Relaxed structures: Pnma K2SO4(100) on F-43m GaAs(110)

2 cells of K2SO4(100) on 5 of GaAs(110), with [010] along [001]; the film is strained by +0.7% and −0.5% in the plane and +0.3% along its normal. The learned potential PET-MAD placed the film on the substrate, for up to three pairs of terminations. DFT then relaxed up to 6 Å on each side of the interface, with the rest of the substrate held and the rest of the film rigid, and the same atoms of each slab alone.

The interface (60 As, 60 Ga, 40 K, 80 O and 20 S atoms), relaxed in r2SCAN+rVV10:
260
Lattice="0 5.6497 0 -19.9747 0 0 0 0 56" pbc="T T F"
As -15.988 1.229 6.812
As -11.993 1.229 6.812
As -7.998 1.229 6.812
As -4.003 1.229 6.812
As -0.008 1.229 6.812
Ga -17.985 2.421 7.481
Ga -13.99 2.421 7.481
Ga -9.995 2.421 7.481
Ga -6 2.421 7.481
Ga -2.005 2.421 7.481
Ga -15.981 0.015 8.965
Ga -11.986 0.015 8.965
Ga -7.991 0.015 8.965
Ga -3.996 0.015 8.965
Ga -0.001 0.015 8.965
As -17.98 4.246 9.065
As -13.985 4.246 9.065
As -9.99 4.246 9.065
As -5.995 4.246 9.065
As -2 4.246 9.065
As -15.981 1.387 11.031
As -11.986 1.387 11.031
As -7.991 1.387 11.031
As -3.996 1.387 11.031
As -0.001 1.387 11.031
Ga -17.977 2.811 11.063
Ga -13.982 2.811 11.063
Ga -9.987 2.811 11.063
Ga -5.992 2.811 11.063
Ga -1.998 2.811 11.063
Ga -15.98 0 13.044
Ga -11.985 0 13.044
Ga -7.99 0 13.044
Ga -3.995 0 13.044
Ga 0 0 13.044
As -17.977 4.237 13.044
As -13.982 4.237 13.044
As -9.987 4.237 13.044
As -5.992 4.237 13.044
As -1.997 4.237 13.044
As -15.98 1.412 15.042
As -11.985 1.412 15.042
As -7.99 1.412 15.042
As -3.995 1.412 15.042
As 0 1.412 15.042
Ga -17.977 2.825 15.042
Ga -13.982 2.825 15.042
Ga -9.987 2.825 15.042
Ga -5.992 2.825 15.042
Ga -1.997 2.825 15.042
Ga -15.98 0 17.039
Ga -11.985 0 17.039
Ga -7.99 0 17.039
Ga -3.995 0 17.039
Ga 0 0 17.039
As -17.977 4.237 17.039
As -13.982 4.237 17.039
As -9.987 4.237 17.039
As -5.992 4.237 17.039
As -1.997 4.237 17.039
As -15.98 1.412 19.037
As -11.985 1.412 19.037
As -7.99 1.412 19.037
As -3.995 1.412 19.037
As 0 1.412 19.037
Ga -17.977 2.825 19.037
Ga -13.982 2.825 19.037
Ga -9.987 2.825 19.037
Ga -5.992 2.825 19.037
Ga -1.997 2.825 19.037
Ga -15.98 0 21.034
Ga -11.985 0 21.034
Ga -7.99 0 21.034
Ga -3.995 0 21.034
Ga 0 0 21.034
As -17.977 4.237 21.034
As -13.982 4.237 21.034
As -9.987 4.237 21.034
As -5.992 4.237 21.034
As -1.997 4.237 21.034
As -15.98 1.412 23.032
As -11.985 1.412 23.032
As -7.99 1.412 23.032
As -3.995 1.412 23.032
As 0 1.412 23.032
Ga -17.977 2.825 23.032
Ga -13.982 2.825 23.032
Ga -9.987 2.825 23.032
Ga -5.992 2.825 23.032
Ga -1.997 2.825 23.032
Ga -0.005 0.01 25.045
As -17.976 4.232 25.05
As -14.001 4.232 25.037
As -9.993 4.231 25.005
As -2.004 4.222 25.048
Ga -12.007 5.631 24.99
Ga -7.97 5.61 24.975
Ga -15.987 0.023 25.054
Ga -3.987 0.007 25.053
As -5.97 4.206 25.052
As -12.028 1.447 26.965
As -7.968 1.421 26.951
Ga -10.001 2.799 26.989
As -15.951 1.428 27.079
As -3.992 1.35 27.113
As -0.014 1.477 27.057
Ga -5.933 2.81 27.097
Ga -17.928 2.881 27.114
Ga -14.014 2.906 27.109
Ga -2.062 2.876 27.12
Ga -7.962 5.116 28.35
Ga -12.039 5.238 28.474
Ga -0.082 5.202 28.544
Ga -15.825 5.511 28.964
As -10.017 4.097 29.074
Ga -4.112 5.452 29.055
As -6.073 3.989 29.249
As -17.927 4.212 29.179
As -13.918 4.032 29.303
As -2.054 4.051 29.276
O -15.748 1.111 30.592
K -8.614 1.594 30.551
O -4.31 1.001 30.653
K -18.435 1.484 30.663
O -6.499 1.053 31.786
K -12.191 1.367 31.896
K -1.938 1.478 31.91
S -5.04 1.098 31.992
S -15.48 1.158 32.092
O -11.605 4.059 32.157
O -19.588 5.446 32.174
O -9.693 5.543 32.196
O -19.607 3.024 32.271
O -1.715 4.265 32.327
O -14.738 2.386 32.41
O -9.357 3.149 32.387
O -14.728 5.614 32.505
O -4.637 2.372 32.607
S -10.262 4.278 32.733
S -0.307 4.263 32.745
O -16.802 1.194 32.769
K -6.803 4.055 32.848
O -4.628 5.622 32.843
K -17.022 4.059 33.035
O -0.199 4.308 34.221
O -10.356 4.37 34.208
K -19.119 1.339 34.309
K -9.149 1.342 34.326
K -13.18 4.14 34.286
K -3.176 4.103 34.398
O -12.022 1.36 34.569
O -2.016 1.357 34.573
K -5.17 1.303 35.545
K -15.233 1.326 35.562
O -7.615 2.965 35.748
O -17.594 2.964 35.754
O -5.507 4.127 35.828
O -15.502 4.154 35.816
O -17.567 5.394 35.767
O -7.556 5.395 35.751
S -11.959 1.346 36.049
S -1.967 1.346 36.049
S -16.918 4.171 36.293
S -6.924 4.164 36.288
O -10.548 1.348 36.534
O -0.561 1.348 36.534
O -12.656 0.14 36.566
O -2.668 0.14 36.566
O -12.622 2.563 36.571
O -2.635 2.563 36.571
K -10.248 4.175 36.763
K -0.261 4.175 36.763
O -16.992 4.166 37.769
O -7.005 4.166 37.769
K -18.151 1.36 37.933
K -8.163 1.36 37.933
K -14.146 4.162 38.111
K -4.158 4.162 38.111
O -15.3 1.358 38.275
O -5.312 1.358 38.275
K -12.064 1.344 39.279
K -2.077 1.344 39.279
O -19.676 2.953 39.475
O -9.689 2.953 39.475
O -11.763 4.165 39.513
O -1.776 4.165 39.513
O -19.645 5.377 39.468
O -9.658 5.377 39.468
S -15.348 1.348 39.749
S -5.361 1.348 39.749
S -10.355 4.172 39.99
S -0.367 4.172 39.99
O -16.756 1.336 40.229
O -6.769 1.336 40.229
O -14.676 0.134 40.266
O -4.688 0.134 40.266
O -14.655 2.556 40.271
O -4.668 2.556 40.271
K -17.059 4.166 40.463
K -7.072 4.166 40.463
O -10.304 4.182 41.464
O -0.316 4.182 41.464
K -19.139 1.331 41.628
K -9.152 1.331 41.628
K -13.157 4.185 41.809
K -3.17 4.185 41.809
O -11.999 1.343 41.972
O -2.012 1.343 41.972
K -15.244 1.348 42.978
K -5.256 1.348 42.978
O -17.651 2.964 43.174
O -7.663 2.964 43.174
O -15.542 4.17 43.206
O -5.554 4.17 43.206
O -17.614 5.387 43.171
O -7.627 5.387 43.171
S -11.955 1.346 43.446
S -1.967 1.346 43.446
S -16.95 4.169 43.691
S -6.962 4.169 43.691
O -10.549 1.342 43.934
O -0.562 1.342 43.934
O -12.643 0.139 43.972
O -2.655 0.139 43.972
O -12.636 2.56 43.967
O -2.648 2.56 43.967
K -10.242 4.169 44.164
K -0.254 4.169 44.164
O -16.989 4.165 45.17
O -7.002 4.165 45.17
K -18.128 1.348 45.42
K -8.141 1.348 45.42
K -14.178 4.168 45.537
K -4.191 4.168 45.537
O -15.175 1.346 45.814
O -5.188 1.346 45.814
K -11.983 1.346 46.539
K -1.996 1.346 46.539
O -19.735 2.962 46.846
O -9.748 2.962 46.846
O -19.734 5.373 46.823
O -9.747 5.373 46.823
O -11.845 4.169 46.867
O -1.858 4.169 46.867
S -15.276 1.342 47.296
S -5.289 1.342 47.296
S -10.428 4.173 47.362
S -0.441 4.173 47.362
O -16.692 1.352 47.722
O -6.705 1.352 47.722
O -14.604 0.12 47.82
O -4.616 0.12 47.82
O -14.581 2.548 47.828
O -4.594 2.548 47.828
K -17.265 4.171 47.814
K -7.277 4.171 47.814
O -10.433 4.187 48.839
O -0.446 4.187 48.839
K -13.096 4.176 49.169
K -3.109 4.176 49.169

The strained slab of Pnma K2SO4(100) alone (40 K, 80 O and 20 S atoms), relaxed in r2SCAN+rVV10:
140
Lattice="0 5.6497 0 -19.9747 0 0 0 0 32" pbc="T T F"
K -18.139 1.345 6.712
K -8.15 1.341 6.711
O -15.456 1.387 7.057
O -5.466 1.379 7.056
O -19.245 4.998 7.891
O -9.24 4.969 7.869
K -12.389 1.404 8.031
K -2.395 1.408 8.035
O -19.928 2.675 8.036
O -9.954 2.657 8.034
O -11.606 4.425 8.127
O -1.629 4.42 8.133
S -15.458 1.401 8.53
S -5.469 1.401 8.529
S -10.226 4.049 8.5
S -0.246 4.06 8.511
O -16.875 1.426 9.017
O -6.886 1.428 9.016
O -4.769 2.602 9.044
O -14.792 0.194 9.075
O -4.803 0.196 9.08
O -14.758 2.6 9.05
K -16.962 4.218 9.357
K -6.97 4.218 9.357
O -10.058 4.107 9.977
O -0.087 4.109 9.989
K -19.193 1.293 10.316
K -9.204 1.291 10.316
K -13.111 4.213 10.415
K -3.128 4.212 10.419
O -11.997 1.345 10.704
O -2.009 1.345 10.704
K -15.245 1.36 11.723
K -5.257 1.36 11.723
O -17.637 2.962 11.908
O -7.649 2.962 11.909
O -15.548 4.18 11.94
O -5.56 4.179 11.94
O -17.641 5.385 11.915
O -7.654 5.385 11.915
S -11.957 1.349 12.185
S -1.969 1.349 12.185
S -16.954 4.173 12.43
S -6.966 4.172 12.43
O -12.655 0.143 12.701
O -2.668 0.143 12.701
O -10.547 1.352 12.669
O -0.56 1.352 12.669
O -12.621 2.566 12.706
O -2.634 2.566 12.706
K -10.248 4.178 12.898
K -0.26 4.178 12.898
O -16.991 4.17 13.904
O -7.004 4.17 13.904
K -18.15 1.363 14.068
K -8.163 1.363 14.068
K -14.145 4.165 14.245
K -4.158 4.165 14.245
O -15.299 1.361 14.41
O -5.312 1.361 14.41
K -12.063 1.347 15.414
K -2.076 1.347 15.414
O -19.675 2.956 15.609
O -9.688 2.956 15.609
O -11.763 4.168 15.647
O -1.775 4.168 15.647
O -19.644 5.38 15.602
O -9.657 5.38 15.602
S -15.347 1.352 15.884
S -5.36 1.352 15.884
S -10.354 4.175 16.125
S -0.367 4.175 16.125
O -14.675 0.137 16.401
O -4.688 0.137 16.401
O -16.755 1.34 16.363
O -6.768 1.34 16.363
O -14.654 2.56 16.406
O -4.667 2.56 16.406
K -17.058 4.17 16.598
K -7.071 4.17 16.598
O -10.303 4.185 17.599
O -0.316 4.185 17.599
K -19.139 1.334 17.763
K -9.151 1.334 17.763
K -13.157 4.189 17.944
K -3.169 4.189 17.944
O -11.998 1.346 18.106
O -2.011 1.346 18.106
K -15.243 1.352 19.112
K -5.256 1.352 19.112
O -17.65 2.968 19.308
O -7.663 2.968 19.308
O -15.541 4.174 19.34
O -5.554 4.174 19.34
O -17.614 5.391 19.305
O -7.626 5.391 19.305
S -11.954 1.35 19.581
S -1.967 1.35 19.581
S -16.949 4.172 19.825
S -6.962 4.172 19.825
O -12.642 0.143 20.107
O -2.655 0.143 20.107
O -10.549 1.345 20.069
O -0.561 1.345 20.069
O -12.635 2.563 20.101
O -2.647 2.563 20.101
K -10.241 4.172 20.299
K -0.254 4.172 20.299
O -16.988 4.168 21.305
O -7.001 4.168 21.305
K -18.128 1.351 21.555
K -8.14 1.351 21.555
K -14.177 4.171 21.672
K -4.19 4.171 21.672
O -15.174 1.349 21.948
O -5.187 1.349 21.948
K -11.983 1.349 22.674
K -1.995 1.349 22.674
O -19.735 2.966 22.981
O -9.747 2.966 22.981
O -11.844 4.173 23.001
O -1.857 4.173 23.001
O -19.734 5.377 22.957
O -9.746 5.377 22.957
S -15.275 1.346 23.43
S -5.288 1.346 23.43
S -10.427 4.177 23.497
S -0.44 4.177 23.497
O -16.691 1.356 23.856
O -6.704 1.356 23.856
K -17.264 4.174 23.949
K -7.276 4.174 23.949
O -14.603 0.123 23.955
O -4.616 0.123 23.955
O -14.581 2.551 23.963
O -4.593 2.551 23.963
O -10.432 4.191 24.974
O -0.445 4.191 24.974
K -13.095 4.179 25.304
K -3.108 4.179 25.304

The interface (60 As, 60 Ga, 40 K, 80 O and 20 S atoms), relaxed in r2SCAN+rVV10:
260
Lattice="0 5.6497 0 -19.9747 0 0 0 0 56" pbc="T T F"
As -15.988 1.229 6.613
As -11.993 1.229 6.613
As -7.998 1.229 6.613
As -4.003 1.229 6.613
As -0.008 1.229 6.613
Ga -17.985 2.421 7.282
Ga -13.99 2.421 7.282
Ga -9.995 2.421 7.282
Ga -6 2.421 7.282
Ga -2.005 2.421 7.282
Ga -15.981 0.015 8.767
Ga -11.986 0.015 8.767
Ga -7.991 0.015 8.767
Ga -3.996 0.015 8.767
Ga -0.001 0.015 8.767
As -17.98 4.246 8.867
As -13.985 4.246 8.867
As -9.99 4.246 8.867
As -5.995 4.246 8.867
As -2 4.246 8.867
As -15.981 1.387 10.833
As -11.986 1.387 10.833
As -7.991 1.387 10.833
As -3.996 1.387 10.833
As -0.001 1.387 10.833
Ga -17.977 2.811 10.864
Ga -13.982 2.811 10.864
Ga -9.987 2.811 10.864
Ga -5.992 2.811 10.864
Ga -1.998 2.811 10.864
Ga -15.98 0 12.846
Ga -11.985 0 12.846
Ga -7.99 0 12.846
Ga -3.995 0 12.846
Ga 0 0 12.846
As -17.977 4.237 12.846
As -13.982 4.237 12.846
As -9.987 4.237 12.846
As -5.992 4.237 12.846
As -1.997 4.237 12.846
As -15.98 1.412 14.843
As -11.985 1.412 14.843
As -7.99 1.412 14.843
As -3.995 1.412 14.843
As 0 1.412 14.843
Ga -17.977 2.825 14.843
Ga -13.982 2.825 14.843
Ga -9.987 2.825 14.843
Ga -5.992 2.825 14.843
Ga -1.997 2.825 14.843
Ga -15.98 0 16.841
Ga -11.985 0 16.841
Ga -7.99 0 16.841
Ga -3.995 0 16.841
Ga 0 0 16.841
As -17.977 4.237 16.841
As -13.982 4.237 16.841
As -9.987 4.237 16.841
As -5.992 4.237 16.841
As -1.997 4.237 16.841
As -15.98 1.412 18.838
As -11.985 1.412 18.838
As -7.99 1.412 18.838
As -3.995 1.412 18.838
As 0 1.412 18.838
Ga -17.977 2.825 18.838
Ga -13.982 2.825 18.838
Ga -9.987 2.825 18.838
Ga -5.992 2.825 18.838
Ga -1.997 2.825 18.838
Ga -15.98 0 20.836
Ga -11.985 0 20.836
Ga -7.99 0 20.836
Ga -3.995 0 20.836
Ga 0 0 20.836
As -17.977 4.237 20.836
As -13.982 4.237 20.836
As -9.987 4.237 20.836
As -5.992 4.237 20.836
As -1.997 4.237 20.836
As -15.98 1.412 22.833
As -11.985 1.412 22.833
As -7.99 1.412 22.833
As -3.995 1.412 22.833
As 0 1.412 22.833
Ga -17.977 2.825 22.833
Ga -13.982 2.825 22.833
Ga -9.987 2.825 22.833
Ga -5.992 2.825 22.833
Ga -1.997 2.825 22.833
Ga -3.996 0.001 24.83
As -17.982 4.237 24.812
As -13.967 4.215 24.846
Ga -15.963 5.627 24.793
Ga -11.98 5.643 24.818
Ga -7.988 5.647 24.839
Ga -0.019 5.644 24.816
As -9.986 4.219 24.853
As -5.992 4.219 24.862
As -2.007 4.218 24.858
As -15.957 1.446 26.762
As -11.989 1.411 26.834
As -3.983 1.438 26.844
As -0.014 1.439 26.813
Ga -17.974 2.827 26.815
As -8.001 1.428 26.864
Ga -10.002 2.849 26.911
Ga -5.995 2.85 26.926
Ga -13.967 2.863 26.914
Ga -1.994 2.884 26.945
Ga -15.927 5.264 28.299
Ga -0.014 5.285 28.419
Ga -12.02 5.26 28.454
Ga -8.028 5.281 28.508
Ga -3.941 5.282 28.454
As -17.943 4.107 28.876
As -14.008 4.046 29.097
As -10.029 4.043 29.054
As -5.971 4.103 29.054
As -1.97 4.06 29.134
O -8.339 0.069 31.41
K -7.924 2.796 31.441
O -18.593 0.018 31.569
K -18.032 2.708 31.679
K -15.743 5.575 32.466
O -10.545 5.631 32.506
K -5.729 5.588 32.466
O -13.551 1.563 32.64
O -3.569 1.558 32.613
O -3.582 3.986 32.633
S -9.09 0.015 32.711
O -15.658 2.768 32.673
O -5.676 2.758 32.684
O -13.559 3.991 32.701
S -19.202 5.608 32.931
O -0.697 5.579 32.874
S -4.245 2.765 33.129
S -14.237 2.761 33.16
K -11.038 2.833 33.448
O -8.654 4.442 33.443
O -8.72 1.224 33.5
K -1.122 2.788 33.597
O -18.704 4.383 33.617
O -18.758 1.163 33.691
O -14.233 2.728 34.647
O -4.197 2.755 34.618
K -12.965 5.632 34.73
K -2.971 5.608 34.702
K -17.008 2.781 35.014
K -7.015 2.795 34.976
O -15.825 5.606 35.105
O -5.844 5.609 35.106
K -9.031 5.621 36.106
K -19.039 5.603 36.178
O -11.42 1.571 36.285
O -1.446 1.567 36.294
O -11.439 3.994 36.28
O -1.456 3.989 36.285
O -19.335 2.787 36.378
O -9.342 2.801 36.37
S -15.776 5.609 36.582
S -5.789 5.609 36.583
S -10.757 2.788 36.822
S -0.774 2.782 36.825
O -16.477 1.165 37.1
O -6.49 1.165 37.1
O -16.444 4.392 37.105
O -6.456 4.392 37.105
O -14.37 5.606 37.068
O -4.382 5.606 37.068
K -14.07 2.78 37.297
K -4.083 2.78 37.297
O -10.826 2.788 38.303
O -0.839 2.788 38.303
K -11.985 5.595 38.467
K -1.998 5.595 38.467
K -17.968 2.793 38.645
K -7.98 2.793 38.645
O -19.122 5.597 38.809
O -9.134 5.597 38.809
K -15.886 5.611 39.813
K -5.899 5.611 39.813
O -13.479 1.578 40.002
O -3.492 1.578 40.002
O -15.585 2.789 40.047
O -5.598 2.789 40.047
O -13.51 4.002 40.009
O -3.523 4.002 40.009
S -19.17 5.606 40.283
S -9.182 5.606 40.283
S -14.176 2.783 40.524
S -4.189 2.783 40.524
O -18.497 1.171 40.8
O -8.51 1.171 40.8
O -18.477 4.398 40.805
O -8.489 4.398 40.805
O -10.59 5.618 40.763
O -0.603 5.618 40.763
K -10.894 2.788 40.997
K -0.906 2.788 40.997
O -14.126 2.772 41.998
O -4.138 2.772 41.998
K -12.974 5.624 42.162
K -2.986 5.624 42.162
K -16.979 2.769 42.343
K -6.992 2.769 42.343
O -15.821 5.612 42.506
O -5.833 5.612 42.506
K -19.065 5.606 43.512
K -9.078 5.606 43.512
O -11.449 1.567 43.705
O -1.461 1.567 43.705
O -19.363 2.784 43.74
O -9.376 2.784 43.74
O -11.485 3.99 43.708
O -1.498 3.99 43.708
S -15.777 5.608 43.98
S -5.789 5.608 43.98
S -10.782 2.785 44.226
S -0.795 2.785 44.226
O -16.461 1.165 44.517
O -6.474 1.165 44.517
O -16.452 4.395 44.512
O -6.465 4.395 44.512
O -14.368 5.614 44.452
O -4.38 5.614 44.452
K -14.033 2.787 44.68
K -4.046 2.787 44.68
O -10.838 2.786 45.701
O -0.85 2.786 45.701
K -12.011 5.609 45.824
K -2.024 5.609 45.824
K -17.961 2.785 46.096
K -7.973 2.785 46.096
O -19.267 5.6 46.182
O -9.28 5.6 46.182
O -13.659 1.57 47.271
O -3.672 1.57 47.271
O -13.673 4.009 47.28
O -3.685 4.009 47.28
K -16.062 5.611 47.266
K -6.074 5.611 47.266
S -19.244 5.607 47.671
S -9.256 5.607 47.671
S -14.1 2.785 48.017
S -4.112 2.785 48.017
O -18.556 1.172 48.144
O -8.568 1.172 48.144
O -15.565 2.774 48.144
O -5.577 2.774 48.144
O -18.553 4.397 48.154
O -8.565 4.397 48.154
O -10.671 5.608 48.187
O -0.683 5.608 48.187
K -10.734 2.785 48.314
K -0.746 2.785 48.314
O -13.412 2.786 49.346
O -3.424 2.786 49.346
K -13.006 5.611 49.361
K -3.019 5.611 49.361

The strained slab of Pnma K2SO4(100) alone (40 K, 80 O and 20 S atoms), relaxed in r2SCAN+rVV10:
140
Lattice="0 5.6497 0 -19.9747 0 0 0 0 32" pbc="T T F"
K -17.96 2.789 7.04
K -7.974 2.789 7.039
O -8.448 5.614 7.049
O -18.433 5.614 7.05
K -15.715 5.612 8.093
K -5.729 5.612 8.093
O -15.643 2.787 8.225
O -5.656 2.787 8.225
O -13.538 1.576 8.264
O -3.552 1.575 8.265
O -13.54 4.002 8.27
O -3.553 4.002 8.269
O -10.562 5.608 8.316
O -0.574 5.609 8.312
S -19.081 5.614 8.395
S -9.094 5.614 8.396
S -14.229 2.787 8.743
S -4.242 2.787 8.743
O -18.63 1.187 9.124
O -8.643 1.187 9.123
K -11.033 2.791 9.15
K -1.046 2.79 9.149
O -18.624 4.395 9.126
O -8.634 4.396 9.126
O -14.255 2.783 10.23
O -4.269 2.784 10.23
K -12.949 5.615 10.32
K -2.962 5.614 10.32
K -16.994 2.789 10.577
K -7.006 2.789 10.578
O -15.82 5.615 10.704
O -5.833 5.615 10.704
K -19.012 5.614 11.722
K -9.025 5.614 11.722
O -11.425 1.574 11.886
O -1.438 1.574 11.886
O -11.431 3.995 11.878
O -1.443 3.995 11.878
O -19.327 2.789 11.966
O -9.339 2.789 11.966
S -15.769 5.613 12.18
S -5.782 5.613 12.18
S -10.752 2.787 12.421
S -0.765 2.787 12.421
O -16.47 1.17 12.697
O -6.483 1.17 12.697
O -16.436 4.396 12.702
O -6.449 4.396 12.702
O -14.362 5.611 12.665
O -4.375 5.611 12.665
K -14.063 2.784 12.894
K -4.075 2.784 12.894
O -10.819 2.793 13.9
O -0.832 2.793 13.9
K -11.978 5.599 14.064
K -1.99 5.599 14.064
K -17.96 2.797 14.242
K -7.973 2.797 14.242
O -19.114 5.601 14.406
O -9.127 5.601 14.406
K -15.878 5.615 15.41
K -5.891 5.615 15.41
O -13.472 1.582 15.598
O -3.485 1.582 15.598
O -15.578 2.794 15.644
O -5.59 2.794 15.644
O -13.503 4.006 15.605
O -3.515 4.006 15.605
S -19.162 5.611 15.88
S -9.175 5.611 15.88
S -14.169 2.787 16.121
S -4.182 2.787 16.121
O -18.49 1.176 16.397
O -8.502 1.176 16.397
O -18.469 4.403 16.402
O -8.482 4.403 16.402
O -10.583 5.623 16.36
O -0.596 5.623 16.36
K -10.886 2.793 16.594
K -0.899 2.793 16.594
O -14.118 2.777 17.595
O -4.131 2.777 17.595
K -12.966 5.628 17.759
K -2.979 5.628 17.759
K -16.972 2.774 17.94
K -6.984 2.774 17.94
O -15.813 5.616 18.103
O -5.826 5.616 18.103
K -19.058 5.611 19.109
K -9.071 5.611 19.109
O -11.441 1.572 19.302
O -1.454 1.572 19.302
O -19.356 2.789 19.337
O -9.369 2.789 19.337
O -11.478 3.995 19.305
O -1.49 3.995 19.305
S -15.769 5.613 19.577
S -5.782 5.613 19.577
S -10.774 2.789 19.823
S -0.787 2.789 19.823
O -14.36 5.618 20.049
O -4.373 5.618 20.049
O -16.454 1.17 20.114
O -6.466 1.17 20.114
O -16.445 4.399 20.109
O -6.457 4.399 20.109
K -14.026 2.791 20.277
K -4.038 2.791 20.277
O -10.83 2.791 21.298
O -0.843 2.791 21.298
K -12.004 5.613 21.421
K -2.017 5.613 21.421
K -17.953 2.79 21.693
K -7.966 2.79 21.693
O -19.26 5.604 21.779
O -9.272 5.604 21.779
O -13.652 1.574 22.868
O -3.664 1.574 22.868
O -13.665 4.013 22.877
O -3.678 4.013 22.877
K -16.054 5.616 22.863
K -6.067 5.616 22.863
S -19.236 5.611 23.268
S -9.249 5.611 23.268
S -14.092 2.789 23.614
S -4.105 2.789 23.614
O -18.548 1.177 23.741
O -8.561 1.177 23.741
O -15.557 2.779 23.74
O -5.57 2.779 23.74
O -18.545 4.402 23.75
O -8.558 4.402 23.75
O -10.663 5.613 23.784
O -0.676 5.613 23.784
K -10.726 2.789 23.911
K -0.739 2.789 23.911
O -13.404 2.79 24.943
O -3.417 2.79 24.943
K -12.999 5.615 24.958
K -3.011 5.615 24.958
